Relaxed point defects in CdCa3O4 (Pm-3m)

Each is one defect in a periodic cell, named by the atoms that it adds and removes. Nearby atoms may have rearranged, and its site needn't be the most stable one. Unless it was free, the lattice is the bulk crystal's, which may come from another functional.

Na in place of one Ca atom (Ca23Cd8NaO32, charge +1), relaxed in r2SCAN:
64
Lattice="9.5377 0 0 0 9.5377 0 0 0 9.5377" pbc="T T T"
O 4.767 2.396 0.01
O 2.292 4.706 0.013
Cd 4.766 4.733 0.017
O 7.245 4.706 0.013
Cd -0.001 4.828 0.045
Ca 7.119 7.121 -0.001
Ca 2.391 2.333 0.081
Ca 7.143 2.336 0.079
O 9.536 1.787 0.636
O -0.001 0.66 1.759
Ca 2.391 0.079 2.34
Ca 7.144 0.077 2.342
O 4.767 0.006 2.401
O 2.477 2.421 2.425
Ca 4.766 2.411 2.414
O 7.056 2.419 2.424
Ca 2.375 4.749 2.396
Ca 7.16 4.747 2.397
O 4.768 4.806 2.391
O 9.536 4.877 2.392
Ca 0 7.099 2.384
O 2.35 7.209 2.368
Ca 4.768 7.166 2.387
O 7.187 7.208 2.369
Na 9.537 2.639 2.641
O 2.29 0.008 4.712
Cd 4.765 0.011 4.74
O 7.246 0.008 4.712
O -0.001 7.205 4.732
Ca 2.387 7.161 4.748
Ca 7.149 7.161 4.749
Cd -0.001 0.038 4.839
Ca 2.376 2.391 4.753
O 4.768 2.382 4.81
Ca 7.161 2.392 4.751
O 2.353 4.777 4.782
Cd 4.768 4.766 4.773
O 7.182 4.777 4.782
Cd 9.536 4.766 4.776
O 4.768 7.162 4.763
O -0.001 2.384 4.882
Ca 0.001 2.375 7.109
Ca -0.001 7.089 7.098
O 2.37 7.142 7.148
Ca 4.767 7.13 7.138
O 7.165 7.143 7.149
Ca 2.415 9.529 7.129
O 4.767 9.524 7.083
Ca 7.118 9.531 7.129
O 9.536 9.526 7.108
O 2.351 2.362 7.212
Ca 4.769 2.379 7.17
O 7.187 2.362 7.21
O -0.001 4.723 7.211
Ca 2.387 4.742 7.166
Ca 7.148 4.743 7.166
O 4.768 4.755 7.166
Cd 9.532 9.258 9.266
Ca 2.414 7.121 9.535
O 4.767 7.076 9.532
O 9.536 7.098 9.535
O 2.452 9.489 9.496
Cd 4.767 9.514 9.521
O 7.083 9.489 9.497

Na in place of one Ca atom (Ca47Cd16NaO64, charge -1), relaxed in r2SCAN:
128
Lattice="9.5377 9.5377 0 9.5377 0 -9.5377 0 9.5377 -9.5377" pbc="T T T"
Cd 14.303 14.302 -19.07
Ca 16.693 16.694 -19.072
O 9.539 9.475 -16.69
Ca 11.89 9.571 -16.691
O 11.997 11.922 -16.69
O 14.311 14.312 -16.691
Ca 16.689 14.307 -16.691
O 16.688 16.685 -16.691
Cd 9.538 4.772 -14.303
O 9.538 7.149 -14.302
Ca 7.156 7.157 -14.31
O 7.149 9.535 -14.304
O 11.927 9.535 -14.303
Cd 14.303 9.543 -14.312
Cd 9.538 9.574 -14.342
Ca 11.889 11.922 -14.339
O 14.311 11.922 -14.301
Ca 16.689 11.922 -14.306
O 11.927 14.31 -14.303
Cd 14.303 14.302 -14.311
O 16.692 14.305 -14.308
O 14.307 16.691 -14.305
O 9.538 11.924 -14.244
Ca 7.156 4.765 -11.919
O 9.538 4.773 -11.925
Ca 11.92 4.765 -11.919
Ca 4.769 7.154 -11.922
O 7.152 7.154 -11.922
Ca 9.538 7.154 -11.922
O 11.923 7.154 -11.922
O 4.769 9.536 -11.922
Ca 7.156 9.542 -11.925
O 9.538 9.534 -11.919
Ca 11.92 9.542 -11.925
O 14.307 9.536 -11.922
Ca 16.694 9.542 -11.919
O 7.15 11.923 -11.917
Ca 9.538 11.922 -11.918
O 11.925 11.922 -11.916
Ca 14.306 11.922 -11.922
O 16.688 11.922 -11.928
Ca 7.156 14.303 -11.925
O 9.538 14.311 -11.918
Ca 11.92 14.303 -11.925
O 14.306 14.309 -11.922
O 11.923 16.691 -11.922
O 9.537 2.383 -9.6
Cd 9.538 0.036 -9.502
Ca 7.186 2.385 -9.505
Ca 11.889 2.384 -9.504
Cd 9.537 4.734 -9.502
Cd 4.773 4.764 -9.533
O 7.148 4.773 -9.541
O 11.926 4.772 -9.54
Ca 2.382 7.156 -9.534
O 4.769 7.153 -9.539
Ca 7.156 7.151 -9.534
O 9.538 7.157 -9.542
Ca 11.92 7.151 -9.534
O 14.306 7.153 -9.539
O 2.389 9.534 -9.541
Cd 4.765 9.543 -9.533
O 7.155 9.54 -9.536
Cd 9.538 9.535 -9.541
O 11.921 9.539 -9.536
Cd 14.31 9.543 -9.533
O 16.686 9.535 -9.541
O 4.773 11.922 -9.543
Ca 7.152 11.922 -9.538
O 9.538 11.922 -9.53
Ca 11.924 11.922 -9.538
O 14.302 11.922 -9.543
O 7.154 14.305 -9.536
Cd 9.538 14.309 -9.54
O 11.921 14.305 -9.536
O 9.538 16.688 -9.541
Ca 7.186 0.033 -7.153
O 7.077 2.385 -7.154
Na 9.537 2.385 -7.153
Ca 7.186 4.736 -7.153
Ca 11.889 4.736 -7.153
Ca 2.386 4.77 -7.153
O 4.764 4.774 -7.153
O 9.537 4.832 -7.154
O 2.388 7.148 -7.153
Ca 4.769 7.154 -7.153
O 7.15 7.159 -7.153
Ca 9.538 7.158 -7.153
O 11.925 7.159 -7.153
Ca 14.306 7.154 -7.153
O 4.773 9.533 -7.153
Ca 7.152 9.537 -7.153
O 9.538 9.546 -7.154
Ca 11.924 9.538 -7.154
O 14.302 9.533 -7.154
Ca 4.772 11.922 -7.153
O 7.163 11.922 -7.153
Ca 9.538 11.922 -7.153
O 11.912 11.923 -7.153
Ca 14.303 11.922 -7.153
O 9.538 14.299 -7.153
Ca 9.538 16.687 -7.153
Cd 4.773 0.005 -4.774
Ca 2.386 2.385 -4.768
O 4.764 2.385 -4.763
Ca 7.186 2.385 -4.802
Cd 9.538 4.734 -4.804
O 2.383 4.767 -4.77
Cd 4.772 4.764 -4.773
O 7.148 4.773 -4.765
Ca 2.382 7.156 -4.772
O 4.769 7.154 -4.767
Ca 7.156 7.151 -4.772
O 9.538 7.157 -4.765
Ca 11.92 7.151 -4.773
O 7.154 9.54 -4.771
Cd 9.538 9.535 -4.766
O 11.921 9.54 -4.771
O 9.538 11.923 -4.777
Ca 2.382 0.004 -2.382
O 2.387 2.385 -2.39
Ca 4.769 2.385 -2.384
O 4.769 4.771 -2.384
Ca 4.769 7.154 -2.385
O 7.152 7.154 -2.384
Ca 9.538 7.154 -2.384
O 9.538 9.534 -2.389
Ca 9.537 11.922 -2.389
